Relaxed structures from a DFT study of B substituting for Si at the (211) twin boundary in C11b MoSi2

They can include metastable forms and reference structures, such as a clean host or a free molecule. Learned potentials proposed many of the starting structures, and made any amorphous part.

A periodic cell (BMo54Si107), relaxed in r2SCAN with the first 27 atoms held:
162
Lattice="9.3072 3.9741 0 -2.8638 7.9482 0 0 0 25.7905" pbc="T T T"
Si 2.416 1.408 0
Mo 4.375 2.888 0
Si -0.39 4.099 0
Si 6.769 4.099 0
Si 4.564 5.382 0
Mo -0.637 6.862 0
Mo 6.523 6.862 0
Si 1.757 8.073 0
Si 6.712 9.357 0
Si 1.405 5.664 1.226
Si 8.564 5.664 1.226
Si 3.553 9.638 1.226
Mo 1.447 3.079 1.564
Mo 3.594 7.053 1.564
Mo 5.742 11.027 1.564
Si 3.587 4.451 1.991
Si -1.425 8.425 1.991
Si 5.735 8.425 1.991
Si 3.587 4.451 23.8
Si -1.425 8.425 23.8
Si 5.735 8.425 23.8
Mo 1.447 3.079 24.226
Mo 3.594 7.053 24.226
Mo 5.742 11.027 24.226
Si 1.405 5.664 24.564
Si 8.564 5.664 24.564
Si 3.553 9.638 24.564
Si 3.614 1.919 2.451
Si -1.398 5.893 2.451
Si 5.761 5.894 2.452
Mo 5.72 3.32 2.949
Mo 0.708 7.294 2.948
Mo 7.868 7.294 2.948
Si 0.694 4.713 3.429
Si 7.853 4.712 3.429
Si 2.842 8.687 3.43
Si 0.726 2.184 3.852
Si 2.873 6.158 3.853
Si 5.02 10.131 3.853
Mo 2.866 3.579 4.335
Mo -2.145 7.553 4.335
Mo 5.014 7.553 4.336
Si 5.007 4.989 4.839
Si -0.003 8.964 4.838
Si 7.156 8.963 4.837
Si 5.022 2.45 5.264
Si 0.011 6.424 5.262
Si 7.17 6.423 5.261
Mo 0.006 3.844 5.758
Mo 7.165 3.842 5.758
Mo 2.152 7.817 5.76
Si 0.002 1.264 6.224
Si 2.15 5.24 6.229
Si 4.294 9.21 6.235
Si 2.153 2.707 6.695
Si 4.299 6.678 6.697
Si 6.449 10.652 6.691
Mo 4.297 4.102 7.156
Mo -0.714 8.075 7.153
Mo 6.446 8.073 7.152
Si -0.716 5.496 7.657
Si 6.439 5.494 7.655
Si 1.43 9.468 7.659
Si -0.705 2.955 8.078
Si 6.453 2.952 8.081
Si 1.445 6.93 8.091
Mo 1.437 4.366 8.578
Mo 8.596 4.365 8.572
Mo 3.582 8.336 8.58
Si 1.43 1.787 9.064
Si 3.568 5.769 9.088
Si 5.724 9.731 9.062
Si 3.609 3.239 9.492
Si -1.399 7.206 9.483
Si 5.752 7.206 9.483
Mo -1.417 4.623 9.962
Mo 5.741 4.62 9.965
Mo 0.731 8.598 9.968
Si 0.689 6.04 10.499
Si 7.857 6.022 10.462
Si 2.841 9.978 10.456
Si 0.729 3.507 10.918
Si 7.881 3.49 10.915
Si 2.806 7.423 11.048
Mo 0.714 0.891 11.341
Mo 5.004 8.833 11.339
Mo 2.837 4.896 11.383
Si 2.897 2.278 11.681
Si -2.097 6.262 11.682
Si 5.049 6.26 11.672
Si -0.258 2.579 12.895
Si 4.703 3.85 12.895
Mo 0.001 5.09 12.895
Mo 7.093 5.055 12.895
B 2.021 6.461 12.895
Si -0.213 7.752 12.896
Si 6.869 7.835 12.895
Mo 2.074 9.002 12.895
Si 4.018 10.503 12.895
Si 2.896 2.277 14.109
Si -2.097 6.261 14.108
Si 5.048 6.259 14.118
Mo 0.714 0.89 14.45
Mo 2.836 4.895 14.407
Mo 5.003 8.833 14.451
Si 2.805 7.422 14.743
Si 0.728 3.507 14.873
Si 7.88 3.49 14.875
Si 0.688 6.04 15.291
Si 7.855 6.022 15.328
Si 2.84 9.977 15.333
Mo -1.418 4.622 15.828
Mo 5.739 4.62 15.825
Mo 0.729 8.597 15.822
Si 3.608 3.238 16.299
Si -1.401 7.205 16.308
Si 5.751 7.205 16.307
Si 1.429 1.787 16.726
Si 3.567 5.769 16.703
Si 5.723 9.731 16.728
Mo 1.436 4.365 17.212
Mo 8.594 4.364 17.218
Mo 3.58 8.336 17.21
Si -0.706 2.955 17.712
Si 6.452 2.951 17.709
Si 1.444 6.929 17.7
Si -0.717 5.495 18.134
Si 6.438 5.493 18.135
Si 1.429 9.468 18.132
Mo 4.295 4.101 18.634
Mo -0.715 8.075 18.638
Mo 6.445 8.073 18.638
Si 2.152 2.707 19.095
Si 4.298 6.678 19.093
Si 6.448 10.652 19.1
Si 0.001 1.264 19.566
Si 2.149 5.24 19.562
Si 4.293 9.209 19.556
Mo 0.005 3.843 20.032
Mo 7.163 3.842 20.032
Mo 2.151 7.816 20.03
Si 5.021 2.45 20.527
Si 0.01 6.424 20.528
Si 7.169 6.423 20.529
Si 5.006 4.989 20.951
Si -0.004 8.964 20.953
Si 7.155 8.963 20.954
Mo 2.866 3.579 21.455
Mo -2.146 7.553 21.456
Mo 5.013 7.553 21.454
Si 0.725 2.184 21.939
Si 2.873 6.158 21.938
Si 5.02 10.131 21.937
Si 0.694 4.713 22.361
Si 7.853 4.712 22.361
Si 2.842 8.687 22.36
Mo 5.719 3.32 22.841
Mo 0.708 7.294 22.842
Mo 7.867 7.294 22.842
Si 3.614 1.919 23.339
Si -1.398 5.893 23.339
Si 5.761 5.894 23.338

A periodic cell (BMo54Si107), relaxed in r2SCAN with the first 27 atoms held:
162
Lattice="9.3072 3.9741 0 -2.8638 7.9482 0 0 0 25.7905" pbc="T T T"
Si 2.416 1.408 0
Mo 4.375 2.888 0
Si -0.39 4.099 0
Si 6.769 4.099 0
Si 4.564 5.382 0
Mo -0.637 6.862 0
Mo 6.523 6.862 0
Si 1.757 8.073 0
Si 6.712 9.357 0
Si 1.405 5.664 1.226
Si 8.564 5.664 1.226
Si 3.553 9.638 1.226
Mo 1.447 3.079 1.564
Mo 3.594 7.053 1.564
Mo 5.742 11.027 1.564
Si 3.587 4.451 1.991
Si -1.425 8.425 1.991
Si 5.735 8.425 1.991
Si 3.587 4.451 23.8
Si -1.425 8.425 23.8
Si 5.735 8.425 23.8
Mo 1.447 3.079 24.226
Mo 3.594 7.053 24.226
Mo 5.742 11.027 24.226
Si 1.405 5.664 24.564
Si 8.564 5.664 24.564
Si 3.553 9.638 24.564
Si 3.613 1.919 2.452
Si -1.398 5.893 2.45
Si 5.76 5.892 2.453
Mo 0.707 7.294 2.949
Mo 7.867 7.293 2.949
Mo 5.718 3.319 2.951
Si 0.693 4.712 3.429
Si 7.851 4.712 3.429
Si 2.84 8.687 3.431
Si 0.725 2.184 3.851
Si 2.872 6.158 3.854
Si 5.019 10.131 3.852
Mo 2.864 3.578 4.337
Mo -2.146 7.552 4.337
Mo 5.012 7.551 4.337
Si 5.003 4.985 4.847
Si -0.004 8.963 4.839
Si 7.154 8.962 4.836
Si 5.018 2.448 5.268
Si 0.01 6.423 5.261
Si 7.167 6.422 5.261
Mo 0.003 3.843 5.758
Mo 7.163 3.841 5.76
Mo 2.149 7.818 5.763
Si 0 1.265 6.223
Si 2.148 5.237 6.231
Si 4.293 9.212 6.226
Si 2.154 2.706 6.697
Si 4.296 6.677 6.696
Si 6.446 10.652 6.69
Mo 4.292 4.096 7.164
Mo -0.714 8.073 7.157
Mo 6.442 8.073 7.152
Si -0.719 5.493 7.656
Si 6.436 5.49 7.654
Si 1.417 9.475 7.681
Si -0.707 2.955 8.081
Si 6.445 2.954 8.084
Si 1.44 6.933 8.085
Mo 1.433 4.364 8.578
Mo 8.592 4.364 8.572
Mo 3.575 8.338 8.576
Si 1.424 1.788 9.053
Si 3.573 5.747 9.065
Si 5.728 9.732 9.059
Si -1.4 7.208 9.481
Si 5.755 7.203 9.481
Si 3.576 3.201 9.588
Mo -1.416 4.621 9.961
Mo 5.736 4.618 9.97
Mo 0.703 8.628 10.025
Si 0.681 6.014 10.469
Si 7.852 6.027 10.461
Si 2.834 10 10.469
Si 0.793 3.457 10.932
Si 7.887 3.5 10.914
Si 2.863 7.463 10.907
Mo 0.731 0.908 11.33
Mo 2.852 4.861 11.344
Mo 5.007 8.841 11.334
B 2.902 2.235 11.549
Si -2.109 6.258 11.671
Si 5.043 6.259 11.675
Si 4.656 3.788 12.806
Si -0.286 7.882 12.801
Si -0.264 2.563 12.885
Mo -0.068 5.049 12.889
Mo 7.088 5.058 12.889
Si 1.873 6.543 12.893
Si 6.851 7.82 12.893
Mo 2.065 9.04 12.866
Si 4.025 10.515 12.896
Si 2.884 2.286 13.944
Si 5.046 6.243 14.114
Si -2.095 6.266 14.111
Mo 0.715 0.894 14.439
Mo 2.864 4.865 14.435
Mo 5.009 8.84 14.449
Si 0.731 3.49 14.867
Si 7.88 3.497 14.874
Si 2.865 7.479 14.866
Si 0.688 6.029 15.315
Si 7.853 6.026 15.325
Si 2.831 10.002 15.322
Mo -1.416 4.625 15.827
Mo 5.747 4.626 15.835
Mo 0.728 8.61 15.811
Si 3.601 3.222 16.26
Si -1.396 7.213 16.3
Si 5.76 7.206 16.305
Si 1.436 1.79 16.715
Si 3.578 5.756 16.724
Si 5.729 9.736 16.728
Mo 1.436 4.369 17.207
Mo 8.599 4.367 17.215
Mo 3.585 8.342 17.212
Si -0.702 2.957 17.709
Si 6.454 2.956 17.709
Si 1.44 6.939 17.694
Si -0.717 5.497 18.133
Si 6.442 5.495 18.136
Si 1.426 9.474 18.122
Mo 4.296 4.1 18.631
Mo -0.714 8.077 18.635
Mo 6.447 8.076 18.639
Si 2.155 2.709 19.091
Si 4.301 6.681 19.095
Si 6.45 10.655 19.098
Si 0.004 1.266 19.564
Si 2.15 5.241 19.558
Si 4.298 9.213 19.563
Mo 0.007 3.845 20.03
Mo 7.166 3.844 20.031
Mo 2.153 7.819 20.028
Si 5.022 2.451 20.525
Si 0.012 6.426 20.526
Si 7.171 6.425 20.529
Si 5.007 4.989 20.948
Si -0.003 8.965 20.95
Si 7.157 8.964 20.953
Mo 2.867 3.58 21.454
Mo -2.144 7.554 21.455
Mo 5.015 7.553 21.454
Si 0.727 2.185 21.938
Si 2.873 6.159 21.936
Si 5.021 10.133 21.938
Si 0.695 4.714 22.36
Si 7.854 4.713 22.361
Si 2.842 8.688 22.359
Mo 5.72 3.321 22.841
Mo 0.709 7.295 22.841
Mo 7.869 7.295 22.842
Si 3.614 1.92 23.337
Si -1.397 5.894 23.338
Si 5.761 5.894 23.337

A periodic cell (BMo54Si107), relaxed in r2SCAN with the first 27 atoms held:
162
Lattice="9.3072 3.9741 0 -2.8638 7.9482 0 0 0 25.7905" pbc="T T T"
Si 2.416 1.408 0
Mo 4.375 2.888 0
Si -0.39 4.099 0
Si 6.769 4.099 0
Si 4.564 5.382 0
Mo -0.637 6.862 0
Mo 6.523 6.862 0
Si 1.757 8.073 0
Si 6.712 9.357 0
Si 1.405 5.664 1.226
Si 8.564 5.664 1.226
Si 3.553 9.638 1.226
Mo 1.447 3.079 1.564
Mo 3.594 7.053 1.564
Mo 5.742 11.027 1.564
Si 3.587 4.451 1.991
Si -1.425 8.425 1.991
Si 5.735 8.425 1.991
Si 3.587 4.451 23.8
Si -1.425 8.425 23.8
Si 5.735 8.425 23.8
Mo 1.447 3.079 24.226
Mo 3.594 7.053 24.226
Mo 5.742 11.027 24.226
Si 1.405 5.664 24.564
Si 8.564 5.664 24.564
Si 3.553 9.638 24.564
Si 3.615 1.92 2.446
Si -1.397 5.893 2.445
Si 5.762 5.894 2.446
Mo 5.72 3.321 2.943
Mo 0.708 7.295 2.942
Mo 7.868 7.295 2.942
Si 0.694 4.714 3.424
Si 7.853 4.713 3.424
Si 2.841 8.688 3.424
Si 0.725 2.184 3.846
Si 2.872 6.159 3.848
Si 5.02 10.132 3.847
Mo 2.866 3.579 4.329
Mo -2.145 7.553 4.327
Mo 5.014 7.553 4.329
Si 5.006 4.99 4.831
Si -0.003 8.965 4.829
Si 7.155 8.964 4.828
Si 5.02 2.451 5.255
Si 0.011 6.425 5.253
Si 7.169 6.424 5.252
Mo 0.004 3.844 5.748
Mo 7.165 3.844 5.749
Mo 2.152 7.818 5.748
Si 0.002 1.265 6.213
Si 2.148 5.239 6.218
Si 4.294 9.212 6.217
Si 2.151 2.707 6.687
Si 4.297 6.679 6.686
Si 6.449 10.655 6.679
Mo 4.295 4.103 7.142
Mo -0.718 8.075 7.138
Mo 6.444 8.075 7.138
Si -0.719 5.496 7.64
Si 6.438 5.497 7.641
Si 1.426 9.474 7.645
Si -0.704 2.952 8.064
Si 6.447 2.956 8.068
Si 1.442 6.926 8.07
Mo 1.43 4.364 8.564
Mo 8.595 4.369 8.562
Mo 3.582 8.339 8.565
Si 5.723 9.734 9.033
Si 1.43 1.786 9.057
Si 3.565 5.761 9.063
Si 3.598 3.234 9.49
Si -1.385 7.209 9.468
Si 5.751 7.204 9.47
Mo -1.414 4.617 9.933
Mo 5.739 4.631 9.941
Mo 0.736 8.605 9.919
Si 0.688 6.036 10.477
Si 7.845 6.024 10.457
Si 2.826 10.004 10.452
Si 0.724 3.491 10.914
Si 7.847 3.502 10.884
Si 2.845 7.47 10.94
Mo 2.847 4.857 11.347
Mo 5.005 8.841 11.318
Mo 0.703 0.854 11.364
Si -2.173 6.213 11.597
Si 2.914 2.224 11.689
Si 5.024 6.247 11.666
Si -0.281 2.567 12.895
Si 4.679 3.813 12.895
Mo -0.114 5.061 12.895
Mo 7.066 5.065 12.895
Si 1.738 6.612 12.895
B -1.197 7.43 12.896
Si 6.813 7.811 12.896
Mo 2.164 9.09 12.895
Si 4.063 10.512 12.895
Si 2.913 2.224 14.102
Si 5.024 6.247 14.125
Si -2.174 6.213 14.193
Mo 0.703 0.854 14.426
Mo 2.846 4.857 14.443
Mo 5.004 8.841 14.473
Si 0.724 3.49 14.877
Si 7.847 3.501 14.907
Si 2.844 7.47 14.851
Si 0.687 6.036 15.314
Si 7.844 6.024 15.333
Si 2.825 10.004 15.338
Mo 5.739 4.631 15.849
Mo -1.415 4.616 15.857
Mo 0.735 8.605 15.871
Si 3.597 3.234 16.3
Si -1.386 7.208 16.322
Si 5.75 7.203 16.32
Si 1.43 1.786 16.734
Si 3.565 5.761 16.727
Si 5.723 9.734 16.757
Mo 1.43 4.364 17.226
Mo 8.594 4.368 17.228
Mo 3.581 8.338 17.225
Si -0.705 2.952 17.726
Si 6.446 2.955 17.723
Si 1.442 6.925 17.721
Si 6.438 5.497 18.15
Si 1.426 9.474 18.145
Si -0.719 5.495 18.15
Mo 4.295 4.102 18.649
Mo -0.718 8.075 18.652
Mo 6.443 8.075 18.652
Si 2.151 2.707 19.104
Si 4.296 6.679 19.105
Si 6.449 10.655 19.112
Si 0.002 1.265 19.578
Si 2.148 5.238 19.573
Si 4.294 9.212 19.573
Mo 0.004 3.843 20.043
Mo 7.164 3.844 20.041
Mo 2.151 7.818 20.042
Si 5.02 2.451 20.536
Si 0.01 6.425 20.538
Si 7.169 6.424 20.538
Si 5.006 4.99 20.959
Si -0.003 8.965 20.961
Si 7.155 8.964 20.963
Mo 2.866 3.579 21.462
Mo -2.145 7.553 21.464
Mo 5.014 7.553 21.462
Si 0.725 2.184 21.944
Si 2.872 6.159 21.942
Si 5.02 10.132 21.943
Si 0.694 4.714 22.366
Si 7.853 4.713 22.366
Si 2.841 8.688 22.366
Mo 5.72 3.321 22.847
Mo 0.708 7.295 22.848
Mo 7.868 7.295 22.848
Si 3.615 1.92 23.344
Si -1.396 5.893 23.345
Si 5.762 5.893 23.344

A periodic cell (BMo54Si107), relaxed in r2SCAN with the first 27 atoms held:
162
Lattice="9.3072 3.9741 0 -2.8638 7.9482 0 0 0 25.7905" pbc="T T T"
Si 2.416 1.408 0
Mo 4.375 2.888 0
Si -0.39 4.099 0
Si 6.769 4.099 0
Si 4.564 5.382 0
Mo -0.637 6.862 0
Mo 6.523 6.862 0
Si 1.757 8.073 0
Si 6.712 9.357 0
Si 1.405 5.664 1.226
Si 8.564 5.664 1.226
Si 3.553 9.638 1.226
Mo 1.447 3.079 1.564
Mo 3.594 7.053 1.564
Mo 5.742 11.027 1.564
Si 3.587 4.451 1.991
Si -1.425 8.425 1.991
Si 5.735 8.425 1.991
Si 3.587 4.451 23.8
Si -1.425 8.425 23.8
Si 5.735 8.425 23.8
Mo 1.447 3.079 24.226
Mo 3.594 7.053 24.226
Mo 5.742 11.027 24.226
Si 1.405 5.664 24.564
Si 8.564 5.664 24.564
Si 3.553 9.638 24.564
Si 3.612 1.917 2.451
Si -1.401 5.891 2.451
Si 5.758 5.891 2.453
Mo 5.715 3.316 2.949
Mo 0.704 7.291 2.948
Mo 7.862 7.29 2.948
Si 0.689 4.709 3.427
Si 7.848 4.708 3.429
Si 2.838 8.683 3.429
Si 0.719 2.179 3.85
Si 2.868 6.154 3.851
Si 5.014 10.127 3.854
Mo 2.86 3.573 4.334
Mo -2.152 7.547 4.335
Mo 5.006 7.548 4.337
Si 4.999 4.984 4.839
Si -0.011 8.956 4.835
Si 7.146 8.956 4.837
Si 5.013 2.443 5.263
Si 0.002 6.415 5.259
Si 7.16 6.416 5.262
Mo -0.006 3.834 5.754
Mo 7.153 3.834 5.76
Mo 2.143 7.81 5.758
Si -0.01 1.255 6.223
Si 2.14 5.231 6.226
Si 4.281 9.203 6.239
Si 2.143 2.695 6.687
Si 4.285 6.67 6.702
Si 6.435 10.643 6.692
Mo 4.284 4.091 7.153
Mo -0.726 8.064 7.15
Mo 6.431 8.065 7.154
Si -0.731 5.484 7.651
Si 6.423 5.484 7.656
Si 1.417 9.452 7.655
Si -0.719 2.943 8.077
Si 6.434 2.94 8.088
Si 1.433 6.917 8.082
Mo 1.414 4.351 8.561
Mo 8.579 4.353 8.571
Mo 3.555 8.314 8.598
Si 1.421 1.77 9.057
Si 3.54 5.777 9.098
Si 5.702 9.716 9.065
Si 3.604 3.212 9.467
Si -1.41 7.193 9.483
Si 5.734 7.193 9.484
Mo -1.436 4.613 9.966
Mo 5.724 4.616 9.968
Mo 0.732 8.57 9.968
Si 0.716 6.029 10.438
Si 7.822 6.016 10.464
Si 2.816 9.946 10.463
Si 0.697 3.482 10.894
Si 7.853 3.484 10.902
B 2.798 7.665 10.963
Mo 0.693 0.878 11.334
Mo 2.84 4.812 11.304
Mo 4.954 8.816 11.336
Si 4.912 6.279 11.635
Si 2.877 2.273 11.657
Si -2.138 6.249 11.671
Si 1.975 6.59 12.708
Si 4.708 3.853 12.823
Si 6.847 7.818 12.844
Si -0.26 2.573 12.896
Mo -0.045 5.073 12.882
Mo 7.091 5.062 12.892
Si -0.291 7.809 12.891
Mo 2.086 9.039 12.865
Si 4.037 10.518 12.899
Si 2.925 2.304 14.104
Si -2.088 6.265 14.112
Si 5.087 6.276 14.093
Mo 0.73 0.905 14.45
Mo 2.875 4.9 14.415
Mo 5.028 8.854 14.448
Si 2.863 7.473 14.83
Si 0.741 3.519 14.861
Si 7.894 3.51 14.872
Si 0.711 6.047 15.291
Si 7.866 6.039 15.328
Si 2.854 10.009 15.325
Mo -1.398 4.639 15.834
Mo 5.757 4.64 15.831
Mo 0.746 8.615 15.819
Si 3.624 3.257 16.292
Si -1.381 7.218 16.306
Si 5.772 7.22 16.302
Si 1.445 1.803 16.725
Si 3.591 5.78 16.712
Si 5.743 9.748 16.73
Mo 1.453 4.381 17.207
Mo 8.612 4.379 17.216
Mo 3.597 8.353 17.208
Si -0.691 2.968 17.71
Si 6.466 2.968 17.708
Si 1.456 6.943 17.701
Si -0.704 5.507 18.134
Si 6.452 5.507 18.134
Si 1.441 9.482 18.13
Mo 4.308 4.112 18.635
Mo -0.701 8.087 18.637
Mo 6.457 8.085 18.639
Si 2.164 2.718 19.095
Si 4.311 6.69 19.094
Si 6.46 10.664 19.099
Si 0.013 1.274 19.566
Si 2.16 5.249 19.561
Si 4.306 9.221 19.561
Mo 0.015 3.853 20.031
Mo 7.174 3.852 20.031
Mo 2.162 7.827 20.029
Si 5.03 2.458 20.527
Si 0.02 6.433 20.528
Si 7.178 6.432 20.529
Si 5.015 4.996 20.952
Si 0.004 8.971 20.953
Si 7.164 8.97 20.954
Mo 2.873 3.586 21.455
Mo -2.138 7.559 21.455
Mo 5.02 7.559 21.455
Si 0.731 2.19 21.938
Si 2.879 6.164 21.937
Si 5.026 10.137 21.938
Si 0.699 4.718 22.361
Si 7.858 4.717 22.361
Si 2.846 8.691 22.36
Mo 5.724 3.324 22.842
Mo 0.713 7.299 22.842
Mo 7.872 7.298 22.842
Si 3.617 1.923 23.339
Si -1.394 5.897 23.34
Si 5.764 5.896 23.339

A periodic cell (BMo54Si107), relaxed in r2SCAN with the first 27 atoms held:
162
Lattice="9.3072 3.9741 0 -2.8638 7.9482 0 0 0 25.7905" pbc="T T T"
Si 2.416 1.408 0
Mo 4.375 2.888 0
Si -0.39 4.099 0
Si 6.769 4.099 0
Si 4.564 5.382 0
Mo -0.637 6.862 0
Mo 6.523 6.862 0
Si 1.757 8.073 0
Si 6.712 9.357 0
Si 1.405 5.664 1.226
Si 8.564 5.664 1.226
Si 3.553 9.638 1.226
Mo 1.447 3.079 1.564
Mo 3.594 7.053 1.564
Mo 5.742 11.027 1.564
Si 3.587 4.451 1.991
Si -1.425 8.425 1.991
Si 5.735 8.425 1.991
Si 3.587 4.451 23.8
Si -1.425 8.425 23.8
Si 5.735 8.425 23.8
Mo 1.447 3.079 24.226
Mo 3.594 7.053 24.226
Mo 5.742 11.027 24.226
Si 1.405 5.664 24.564
Si 8.564 5.664 24.564
Si 3.553 9.638 24.564
Si 5.761 5.893 2.45
Si 3.611 1.918 2.455
Si -1.399 5.893 2.452
Mo 5.719 3.319 2.945
Mo 0.706 7.293 2.949
Mo 7.866 7.294 2.944
Si 0.692 4.714 3.43
Si 7.853 4.713 3.427
Si 2.839 8.686 3.427
Si 5.02 10.131 3.85
Si 0.722 2.186 3.855
Si 2.87 6.157 3.851
Mo 2.864 3.576 4.334
Mo -2.147 7.553 4.334
Mo 5.012 7.551 4.33
Si 5.005 4.987 4.833
Si -0.011 8.959 4.848
Si 7.156 8.964 4.839
Si 5.019 2.446 5.258
Si 0.003 6.421 5.27
Si 7.169 6.423 5.258
Mo 0.001 3.843 5.755
Mo 7.162 3.842 5.752
Mo 2.148 7.816 5.753
Si -0.001 1.26 6.223
Si 2.14 5.238 6.221
Si 4.297 9.212 6.221
Si 2.143 2.7 6.693
Si 4.299 6.677 6.685
Si 6.448 10.65 6.693
Mo 4.293 4.097 7.145
Mo 6.44 8.072 7.143
Mo -0.728 8.06 7.177
Si 6.444 5.491 7.647
Si 1.42 9.462 7.649
Si -0.749 5.539 7.712
Si -0.702 2.955 8.066
Si 6.458 2.952 8.072
Si 1.432 6.928 8.072
Mo 1.429 4.369 8.561
Mo 8.604 4.352 8.57
Mo 3.577 8.341 8.563
Si 1.423 1.742 9.047
Si 3.563 5.759 9.047
Si 5.772 9.758 9.055
Si 3.591 3.226 9.466
Si 5.747 7.207 9.462
B -1.423 7.39 9.478
Mo -1.423 4.59 9.945
Mo 5.731 4.619 9.951
Mo 0.699 8.582 9.954
Si 7.84 6.024 10.439
Si 0.613 6.053 10.405
Si 2.823 9.995 10.44
Si 0.712 3.496 10.884
Si 7.87 3.493 10.897
Si 2.856 7.472 10.893
Mo 0.708 0.886 11.301
Mo 2.841 4.868 11.324
Mo 5.003 8.844 11.319
Si -2.03 6.341 11.48
Si 2.887 2.285 11.659
Si 5.037 6.262 11.656
Si 6.851 7.849 12.838
Si -0.265 2.566 12.873
Si 4.692 3.852 12.866
Mo -0.079 5.063 12.879
Mo 7.085 5.058 12.887
Si 1.88 6.54 12.879
Si -0.326 7.814 12.854
Mo 2.071 9.035 12.887
Si 4.036 10.511 12.882
Si 2.905 2.284 14.111
Si -2.104 6.244 14.069
Si 5.058 6.262 14.108
Mo 0.715 0.892 14.434
Mo 2.858 4.87 14.448
Mo 5.013 8.844 14.443
Si 0.716 3.497 14.867
Si 7.883 3.496 14.868
Si 2.866 7.472 14.869
Si 0.689 6.027 15.326
Si 7.849 6.028 15.322
Si 2.841 10.002 15.326
Mo -1.413 4.628 15.83
Mo 5.745 4.628 15.831
Mo 0.733 8.602 15.832
Si 3.612 3.235 16.307
Si -1.403 7.205 16.293
Si 5.762 7.21 16.305
Si 1.432 1.787 16.725
Si 3.58 5.764 16.728
Si 5.73 9.738 16.725
Mo 1.439 4.367 17.214
Mo 8.599 4.368 17.211
Mo 3.587 8.342 17.214
Si -0.703 2.959 17.709
Si 6.457 2.958 17.712
Si 1.444 6.931 17.712
Si -0.718 5.498 18.135
Si 6.442 5.497 18.137
Si 1.43 9.471 18.137
Mo 4.3 4.103 18.64
Mo -0.713 8.076 18.637
Mo 6.447 8.077 18.639
Si 2.154 2.708 19.099
Si 4.303 6.682 19.1
Si 6.451 10.656 19.099
Si 0.004 1.266 19.566
Si 2.151 5.24 19.567
Si 4.3 9.214 19.567
Mo 0.007 3.845 20.032
Mo 7.167 3.845 20.032
Mo 2.155 7.819 20.032
Si 5.024 2.452 20.531
Si 0.012 6.426 20.53
Si 7.172 6.426 20.53
Si 5.01 4.99 20.955
Si -0.002 8.964 20.954
Si 7.157 8.965 20.955
Mo 2.868 3.58 21.456
Mo -2.144 7.554 21.456
Mo 5.016 7.554 21.456
Si 0.727 2.185 21.939
Si 2.874 6.159 21.94
Si 5.022 10.133 21.94
Si 0.695 4.714 22.362
Si 7.854 4.714 22.362
Si 2.843 8.688 22.363
Mo 5.721 3.321 22.842
Mo 0.709 7.295 22.842
Mo 7.869 7.295 22.842
Si 3.615 1.92 23.341
Si -1.396 5.894 23.341
Si 5.763 5.894 23.341
